Relaxed point defects in Mo2Hf3Si3 (P63/mcm)

Each is one defect in a periodic cell, named by the atoms that it adds and removes. Nearby atoms may have rearranged, and its site needn't be the most stable one. Unless it was free, the lattice is the bulk crystal's, which may come from another functional.

One Hf vacancy (Hf17Mo12Si18), relaxed in r2SCAN:
47
Lattice="7.6537 0 -5.2043 -3.8269 6.6283 -5.2043 3.8269 6.6283 5.2043" pbc="T T T"
Si 6.133 2.649 -6.472
Hf 4.779 4.997 -6.522
Si -0.781 6.628 -6.474
Hf 1.903 6.628 -6.495
Hf 4.779 8.259 -6.522
Si 6.133 10.607 -6.472
Mo 3.83 2.216 -5.209
Mo 3.83 11.041 -5.209
Hf 6.699 1.619 -3.897
Si 1.521 2.65 -3.889
Si 5.356 3.982 -3.917
Hf 2.869 5.001 -3.909
Si 0.657 6.628 -3.9
Hf 5.761 6.628 -3.891
Si 8.447 6.628 -3.906
Hf 2.869 8.256 -3.909
Si 5.356 9.275 -3.917
Si 1.521 10.607 -3.889
Hf 6.699 11.638 -3.897
Mo 3.827 2.213 -2.61
Mo 0.005 4.408 -2.587
Mo 7.663 4.418 -2.61
Mo 0.005 8.849 -2.587
Mo 7.663 8.839 -2.61
Mo 3.827 11.044 -2.61
Hf 0.951 1.638 -1.278
Si 6.131 2.639 -1.298
Si 2.302 3.983 -1.331
Hf 4.789 4.973 -1.301
Si -0.771 6.628 -1.316
Hf 1.914 6.628 -1.312
Si 6.891 6.628 -1.3
Hf 9.6 6.628 -1.301
Hf 4.789 8.284 -1.301
Si 2.302 9.273 -1.331
Si 6.131 10.617 -1.298
Hf 0.951 11.619 -1.278
Mo 3.827 2.217 -0.006
Mo 0.016 4.415 0.019
Mo 0.016 8.842 0.019
Mo 3.827 11.04 -0.006
Si 1.556 2.45 1.307
Hf 2.831 4.902 1.307
Hf 5.708 6.628 1.299
Si 8.407 6.628 1.299
Hf 2.831 8.354 1.307
Si 1.556 10.806 1.307

One Mo vacancy (Hf18Mo11Si18), relaxed in r2SCAN:
47
Lattice="7.6537 0 -5.2043 -3.8269 6.6283 -5.2043 3.8269 6.6283 5.2043" pbc="T T T"
Si 6.157 2.665 -6.532
Hf 4.788 4.959 -6.524
Si -0.783 6.634 -6.507
Hf 1.91 6.63 -6.503
Hf 4.786 8.254 -6.497
Si 6.122 10.617 -6.501
Mo 3.866 2.232 -5.204
Mo 0 4.419 -5.173
Hf 6.689 1.667 -3.884
Si 1.521 2.646 -3.908
Si 5.387 3.999 -3.876
Hf 2.898 4.985 -3.912
Hf -1.939 6.646 -3.912
Si 0.775 6.622 -3.908
Hf 5.753 6.631 -3.884
Si 8.424 6.592 -3.876
Hf 2.867 8.288 -3.906
Si 5.354 9.262 -3.902
Si 1.517 10.618 -3.902
Hf 6.696 11.596 -3.906
Mo 7.654 4.419 -2.678
Mo 3.827 2.231 -2.602
Mo -0.018 8.827 -2.602
Mo 7.672 8.827 -2.602
Mo 3.827 11.047 -2.602
Mo 0 4.419 -2.526
Hf 0.965 1.667 -1.32
Si 6.133 2.646 -1.297
Si 2.267 3.999 -1.328
Hf 4.755 4.985 -1.293
Si -0.77 6.592 -1.328
Hf 1.901 6.631 -1.32
Si 6.879 6.622 -1.297
Hf 9.593 6.646 -1.293
Hf 4.786 8.288 -1.298
Si 2.3 9.262 -1.303
Si 6.136 10.618 -1.303
Hf 0.957 11.596 -1.298
Mo 3.788 2.232 0
Mo 7.654 4.419 -0.032
Mo 0 8.793 0
Si 1.497 2.665 1.328
Hf 2.866 4.959 1.32
Hf 5.744 6.63 1.298
Si 8.437 6.634 1.303
Hf 2.868 8.254 1.293
Si 1.531 10.617 1.297

One Si vacancy (Hf18Mo12Si17, net moment 0.4 μB), relaxed in r2SCAN:
47
Lattice="7.6537 0 -5.2043 -3.8269 6.6283 -5.2043 3.8269 6.6283 5.2043" pbc="T T T"
Si 6.121 2.644 -6.494
Hf 4.787 5.002 -6.52
Si -0.741 6.628 -6.534
Hf 1.912 6.628 -6.52
Hf 4.787 8.255 -6.52
Si 6.121 10.613 -6.494
Mo 7.653 4.398 -5.185
Mo 7.653 8.859 -5.185
Hf 6.703 1.628 -3.895
Si 1.513 2.619 -3.895
Si 5.322 3.986 -3.912
Hf 2.798 4.99 -3.907
Hf -1.409 6.628 -3.891
Hf 5.71 6.628 -3.908
Si 8.407 6.628 -3.906
Hf 2.798 8.266 -3.907
Si 5.322 9.27 -3.912
Si 1.513 10.638 -3.895
Hf 6.703 11.629 -3.895
Mo 3.826 2.223 -2.61
Mo 0.008 4.349 -2.593
Mo 7.643 4.41 -2.605
Mo 7.643 8.847 -2.605
Mo 0.008 8.907 -2.593
Mo 3.826 11.034 -2.61
Hf 0.954 1.631 -1.292
Si 6.129 2.625 -1.312
Si 2.289 3.99 -1.3
Hf 4.776 4.964 -1.297
Si -0.729 6.628 -1.251
Hf 1.928 6.628 -1.292
Si 6.864 6.628 -1.311
Hf 9.557 6.628 -1.3
Hf 4.776 8.292 -1.297
Si 2.289 9.267 -1.3
Si 6.129 10.632 -1.312
Hf 0.954 11.625 -1.292
Mo 3.84 2.274 0
Mo 7.646 4.413 -0.008
Mo 7.646 8.844 -0.008
Mo 3.84 10.983 0
Si 1.541 2.586 1.3
Hf 2.847 4.969 1.299
Hf 5.724 6.628 1.304
Si 8.416 6.628 1.298
Hf 2.847 8.288 1.299
Si 1.541 10.671 1.3
